Relaxed structures: Pm-3m RuAl(100) on Fd-3m ZnGa2O4(100)

4 cells of RuAl(100) on 1 of ZnGa2O4(100), with [001] along [011]; the film is strained by −1.2% and −1.2% in the plane and +1.4% along its normal. The learned potential PET-MAD placed the film on the substrate, for up to three pairs of terminations. DFT then relaxed up to 6 Å on each side of the interface, with the rest of the substrate held and the rest of the film rigid, and the same atoms of each slab alone.

The interface (16 Al, 18 Ga, 36 O, 16 Ru and 9 Zn atoms), relaxed in r2SCAN+rVV10:
95
Lattice="5.8848 0 0 0 5.8848 0 0 0 44.8" pbc="T T F"
O 1.332 3.342 7.096
O 4.409 5.254 7.484
Ga 5.814 4.226 7.568
Zn 2.412 2.984 8.564
Ga 4.343 5.882 9.285
O 5.83 1.241 9.414
O 2.846 1.336 9.502
O 0.041 4.487 9.5
O 2.821 4.586 9.64
Ga 1.335 0.024 9.73
Zn 5.871 2.815 10.566
O 4.246 0.009 11.445
O 1.597 0.03 11.608
Ga 2.969 1.47 11.597
Ga 2.954 4.426 11.598
O 1.618 2.926 11.682
O 4.271 2.94 11.681
Zn 5.804 0 12.642
O 2.942 1.605 13.577
O 2.942 4.279 13.577
Ga 1.471 2.942 13.672
Ga 4.414 2.942 13.672
O 0 1.605 13.767
O 0 4.279 13.767
Zn 2.942 0 14.712
O 1.337 2.942 15.657
O 4.548 2.942 15.657
O 1.337 0 15.847
O 4.548 0 15.847
Ga 0 1.471 15.752
Ga 0 4.414 15.752
Zn 2.942 2.942 16.793
O 0 1.337 17.738
O 0 4.548 17.738
Ga 1.471 0 17.833
Ga 4.414 0 17.833
O 2.942 1.337 17.928
O 2.942 4.548 17.928
Zn 0 2.942 18.873
O 1.605 0 19.819
O 4.279 0 19.819
Ga 2.942 1.471 19.914
Ga 2.942 4.414 19.914
O 1.605 2.942 20.009
O 4.279 2.942 20.009
Zn 0.002 5.851 20.947
O 2.945 1.623 21.875
O 2.943 4.271 21.895
Ga 1.466 2.947 22.005
Ga 4.423 2.946 22
O 0.007 1.585 22.06
O 0.006 4.271 22.114
Zn 2.972 0.023 22.938
Ga 0.002 1.392 23.998
O 1.324 2.887 23.983
O 4.544 2.882 23.972
Ga 5.865 4.403 24.152
O 1.387 5.852 24.202
O 4.547 5.88 24.172
Zn 2.942 3.098 25.184
Ga 2.807 5.538 25.731
O 5.84 4.17 26.025
O 2.908 1.443 26.146
Ru 4.393 4.276 27.35
Ru 1.372 4.257 27.377
Ru 1.328 1.402 27.519
Ru 4.465 1.392 27.516
Al 2.9 2.854 28.931
Al 5.835 5.734 28.947
Al 2.889 5.766 28.897
Al 5.825 2.867 29.017
Ru 1.434 1.355 30.414
Ru 4.35 1.352 30.415
Ru 1.431 4.312 30.432
Ru 4.352 4.317 30.432
Al 2.893 2.831 31.938
Al 5.834 2.83 31.933
Al 2.891 5.781 31.948
Al 5.836 5.782 31.939
Ru 1.422 1.363 33.431
Ru 4.364 1.363 33.431
Ru 1.422 4.306 33.431
Ru 4.364 4.306 33.431
Al 2.894 2.834 34.9
Al 5.836 2.834 34.9
Al 2.894 5.777 34.9
Al 5.836 5.777 34.9
Ru 1.422 1.362 36.454
Ru 4.365 1.362 36.454
Ru 1.422 4.305 36.454
Ru 4.365 4.305 36.454
Al 2.894 2.836 37.753
Al 5.836 2.836 37.753
Al 2.894 5.779 37.753
Al 5.836 5.779 37.753

The strained slab of Pm-3m RuAl(100) alone (16 Al and 16 Ru atoms), relaxed in r2SCAN+rVV10:
32
Lattice="5.8848 0 0 0 5.8848 0 0 0 24" pbc="T T F"
Ru 4.607 1.172 6.865
Ru 1.256 1.58 6.866
Ru 1.665 4.114 6.865
Ru 4.199 4.522 6.866
Al 3.019 2.759 8.352
Al 5.786 2.935 8.352
Al 0.077 5.702 8.352
Al 2.843 5.877 8.352
Ru 4.431 1.347 9.809
Ru 1.431 1.404 9.809
Ru 1.489 4.29 9.809
Ru 4.374 4.347 9.809
Al 2.946 2.832 11.322
Al 5.859 2.862 11.322
Al 0.004 5.774 11.322
Al 2.916 5.804 11.322
Ru 1.46 1.376 12.809
Ru 4.402 1.376 12.809
Ru 1.46 4.318 12.809
Ru 4.402 4.318 12.809
Al 2.932 2.847 14.278
Al 5.874 2.847 14.278
Al 2.932 5.789 14.278
Al 5.874 5.789 14.278
Ru 1.46 1.375 15.832
Ru 4.403 1.375 15.832
Ru 1.46 4.317 15.832
Ru 4.403 4.317 15.832
Al 2.932 2.849 17.131
Al 5.874 2.849 17.131
Al 2.932 5.791 17.131
Al 5.874 5.791 17.131

The interface (16 Al, 18 Ga, 36 O, 16 Ru and 9 Zn atoms), relaxed in r2SCAN+rVV10:
95
Lattice="5.8848 0 0 0 5.8848 0 0 0 44.8" pbc="T T F"
O 1.43 2.676 6.99
O 4.224 3.878 7.01
Ga 5.842 3.439 7.353
Zn 2.922 2.997 8.046
O 5.827 1.24 9.148
O 0.058 4.543 9.099
O 2.95 1.308 9.272
Ga 4.431 5.833 9.296
Ga 1.42 0.058 9.351
O 2.896 4.616 9.354
Zn 0.006 2.873 10.277
O 1.605 0.027 11.284
Ga 2.963 1.48 11.309
Ga 2.927 4.418 11.327
O 4.273 5.873 11.256
O 1.61 2.937 11.406
O 4.279 2.945 11.403
Zn 5.872 0.001 12.392
O 2.942 1.605 13.304
O 2.942 4.279 13.304
Ga 1.471 2.942 13.399
Ga 4.414 2.942 13.399
O 0 1.605 13.494
O 0 4.279 13.494
Zn 2.942 0 14.439
O 1.337 2.942 15.384
O 4.548 2.942 15.384
Ga 0 1.471 15.479
Ga 0 4.414 15.479
O 1.337 0 15.574
O 4.548 0 15.574
Zn 2.942 2.942 16.52
O 0 1.337 17.465
O 0 4.548 17.465
Ga 1.471 0 17.56
Ga 4.414 0 17.56
O 2.942 1.337 17.655
O 2.942 4.548 17.655
Zn 0 2.942 18.6
O 1.605 0 19.546
O 4.279 0 19.546
Ga 2.942 1.471 19.641
Ga 2.942 4.414 19.641
O 1.605 2.942 19.735
O 4.279 2.942 19.735
Zn 0.001 0.019 20.668
O 2.944 1.606 21.637
O 2.941 4.279 21.634
Ga 1.474 2.932 21.714
Ga 4.414 2.946 21.704
O 0.003 1.617 21.805
O 0.019 4.272 21.753
Zn 3.002 0.003 22.807
O 1.266 2.963 23.719
O 4.569 2.985 23.702
Ga 5.871 4.472 23.686
Ga 5.825 1.456 23.787
O 4.648 5.872 23.825
O 1.344 0.006 23.947
Zn 2.928 2.996 24.793
O 3.207 1.377 25.751
Ga 1.79 0.173 25.855
O 2.604 4.362 26.088
Ru 4.21 1.537 27.439
Ru 0.655 1.68 27.452
Ru 0.879 4.271 27.533
Ru 4.059 4.377 27.552
Al 2.454 0.073 28.908
Al 2.514 2.951 29.027
Al 5.432 0.009 29.082
Al 5.372 3.021 29.232
Ru 1.028 1.505 30.49
Ru 3.936 1.485 30.495
Ru 1.05 4.472 30.501
Ru 3.906 4.489 30.515
Al 5.43 0.044 32.014
Al 2.467 0.062 32.043
Al 2.478 2.975 32.018
Al 5.42 2.988 32.007
Ru 1.006 1.517 33.509
Ru 3.949 1.517 33.509
Ru 1.006 4.459 33.509
Ru 3.949 4.459 33.509
Al 2.478 0.045 34.978
Al 5.42 0.045 34.978
Al 2.478 2.988 34.978
Al 5.42 2.988 34.978
Ru 1.007 1.516 36.533
Ru 3.949 1.516 36.533
Ru 1.007 4.458 36.533
Ru 3.949 4.458 36.533
Al 2.478 0.047 37.832
Al 5.42 0.047 37.832
Al 2.478 2.99 37.832
Al 5.42 2.99 37.832

The interface (16 Al, 18 Ga, 36 O, 16 Ru and 9 Zn atoms), relaxed in r2SCAN+rVV10:
95
Lattice="5.8848 0 0 0 5.8848 0 0 0 44.8" pbc="T T F"
O 1.332 3.342 6.82
O 4.409 5.254 7.208
Ga 5.814 4.226 7.292
Zn 2.412 2.984 8.288
Ga 4.343 5.882 9.009
O 5.83 1.241 9.138
O 2.846 1.336 9.226
O 0.041 4.487 9.224
O 2.821 4.586 9.364
Ga 1.335 0.024 9.454
Zn 5.871 2.815 10.291
O 4.246 0.009 11.169
O 1.597 0.03 11.332
Ga 2.969 1.47 11.321
Ga 2.954 4.426 11.322
O 1.618 2.926 11.406
O 4.271 2.94 11.406
Zn 5.804 0 12.366
O 2.942 1.605 13.301
O 2.942 4.279 13.301
Ga 1.471 2.942 13.396
Ga 4.414 2.942 13.396
O 0 1.605 13.491
O 0 4.279 13.491
Zn 2.942 0 14.436
O 1.337 2.942 15.381
O 4.548 2.942 15.381
Ga 0 1.471 15.476
Ga 0 4.414 15.476
O 1.337 0 15.571
O 4.548 0 15.571
Zn 2.942 2.942 16.517
O 0 1.337 17.462
O 0 4.548 17.462
Ga 1.471 0 17.557
Ga 4.414 0 17.557
O 2.942 1.337 17.652
O 2.942 4.548 17.652
Zn 0 2.942 18.597
O 1.605 0 19.543
O 4.279 0 19.543
Ga 2.942 1.471 19.638
Ga 2.942 4.414 19.638
O 1.605 2.942 19.733
O 4.279 2.942 19.733
Zn 0.002 5.823 20.673
O 2.948 1.629 21.613
O 2.947 4.269 21.625
O 0.001 1.598 21.729
Ga 1.464 2.964 21.727
Ga 4.418 2.95 21.716
O 5.873 4.245 21.842
Zn 3.057 0.019 22.695
Ga 0.016 1.343 23.62
O 1.282 2.842 23.722
O 4.554 2.859 23.766
O 1.395 5.82 23.792
O 4.631 5.874 23.842
Ga 5.804 4.368 23.946
Zn 2.913 2.884 24.9
Ga 2.192 5.327 25.47
O 0.343 4.585 25.817
O 2.648 1.234 25.92
Al 0.113 4.273 27.544
Al 3.04 1.313 27.648
Al 3.09 4.215 27.662
Al 0.138 1.296 27.838
Ru 4.544 2.787 29.018
Ru 1.588 2.801 29.086
Ru 1.606 5.688 29.078
Ru 4.529 5.708 29.064
Al 0.122 1.301 30.614
Al 3.071 1.313 30.582
Al 0.111 4.248 30.6
Al 3.084 4.235 30.614
Ru 1.597 2.773 32.12
Ru 4.541 2.771 32.117
Ru 1.6 5.717 32.119
Ru 4.537 5.72 32.12
Al 0.126 1.303 33.591
Al 3.069 1.303 33.591
Al 0.126 4.245 33.591
Al 3.069 4.245 33.591
Ru 1.599 2.775 35.095
Ru 4.541 2.775 35.095
Ru 1.599 5.717 35.095
Ru 4.541 5.717 35.095
Al 0.128 1.304 36.581
Al 3.071 1.304 36.581
Al 0.128 4.246 36.581
Al 3.071 4.246 36.581
Ru 1.6 2.775 38.005
Ru 4.542 2.775 38.005
Ru 1.6 5.718 38.005
Ru 4.542 5.718 38.005

The strained slab of Pm-3m RuAl(100) alone (16 Al and 16 Ru atoms), relaxed in r2SCAN+rVV10:
32
Lattice="5.8848 0 0 0 5.8848 0 0 0 24" pbc="T T F"
Al 0.136 1.312 6.895
Al 3.079 1.312 6.895
Al 0.136 4.254 6.895
Al 3.079 4.254 6.895
Ru 1.607 2.783 8.152
Ru 4.55 2.783 8.152
Ru 1.607 5.725 8.152
Ru 4.55 5.725 8.152
Al 0.136 1.312 9.721
Al 3.079 1.312 9.721
Al 0.136 4.254 9.721
Al 3.079 4.254 9.721
Ru 1.607 2.783 11.213
Ru 4.55 2.783 11.213
Ru 1.607 5.725 11.213
Ru 4.55 5.725 11.213
Al 0.136 1.311 12.699
Al 3.078 1.311 12.699
Al 0.136 4.254 12.699
Al 3.078 4.254 12.699
Ru 1.608 2.783 14.203
Ru 4.551 2.783 14.203
Ru 1.608 5.725 14.203
Ru 4.551 5.725 14.203
Al 0.138 1.312 15.689
Al 3.08 1.312 15.689
Al 0.138 4.255 15.689
Al 3.08 4.255 15.689
Ru 1.609 2.784 17.112
Ru 4.552 2.784 17.112
Ru 1.609 5.726 17.112
Ru 4.552 5.726 17.112
